Relaxed point defects in Ca5MgO6 (C2/m)

Each is one defect in a periodic cell, named by the atoms that it adds and removes. Nearby atoms may have rearranged, and its site needn't be the most stable one. Unless it was free, the lattice is the bulk crystal's, which may come from another functional.

One Ca vacancy (Ca29Mg6O36, net moment 1.7 μB), relaxed in r2SCAN+rVV10:
71
Lattice="-8.631 -4.9861 0.0054 -8.631 4.9861 0.0054 21.0846 0 -10.8466" pbc="T T T"
Ca 18.245 -1.601 -10.825
Ca 15.321 0 -10.84
Ca 18.245 1.601 -10.825
O 7.666 -3.37 -9.46
O 10.584 -1.605 -9.453
O 10.584 1.605 -9.453
O 7.666 3.37 -9.46
O 4.893 -1.634 -9.353
O 7.579 0 -9.431
O 13.318 0 -9.438
O 4.893 1.634 -9.353
O 1.614 0 -9.276
Ca 2.869 -1.616 -8.183
Mg 5.714 0 -8.194
Ca 2.869 1.616 -8.183
Ca 5.754 -3.339 -8.112
Ca 8.62 -1.671 -8.141
Mg -0.023 0 -8.084
Mg 11.506 0 -8.141
Ca 8.62 1.671 -8.141
Ca 5.754 3.339 -8.112
O 3.785 -3.394 -6.818
O 0.907 -1.611 -6.778
O 6.684 -1.61 -6.79
O -1.822 0 -6.816
O 3.911 0 -6.839
O 9.664 0 -6.838
O 0.907 1.611 -6.778
O 6.684 1.61 -6.79
O 3.785 3.394 -6.818
Ca 1.911 -3.332 -5.418
Ca -0.957 -1.654 -5.386
Ca 4.78 -1.654 -5.449
Ca -3.854 0 -5.397
Ca 1.911 0 -5.418
Ca 7.677 0 -5.439
Ca -0.957 1.654 -5.386
Ca 4.78 1.654 -5.449
Ca 1.911 3.332 -5.418
O 2.916 -1.611 -4.058
O 2.916 1.611 -4.058
O 0.037 -3.394 -4.018
O -2.861 -1.61 -4.046
O -5.842 0 -3.998
O -0.088 0 -3.997
O 5.644 0 -4.019
O -2.861 1.61 -4.046
O 0.037 3.394 -4.018
Mg 3.846 0 -2.752
Ca -1.931 -3.339 -2.724
Ca -4.798 -1.671 -2.695
Ca 0.954 -1.616 -2.653
Mg -7.683 0 -2.695
Ca 0.954 1.616 -2.653
Ca -4.798 1.671 -2.695
Ca -1.931 3.339 -2.724
Mg -1.891 0 -2.642
O 2.209 0 -1.56
O -1.071 -1.634 -1.483
O -1.071 1.634 -1.483
O -3.844 -3.37 -1.376
O -6.761 -1.605 -1.383
O -9.496 0 -1.398
O -3.756 0 -1.405
O -6.761 1.605 -1.383
O -3.844 3.37 -1.376
Ca -8.631 -1.706 0.005
Ca -14.423 -1.601 -0.011
Ca -11.499 0 0.004
Ca -14.423 1.601 -0.011
Ca -8.631 1.706 0.005
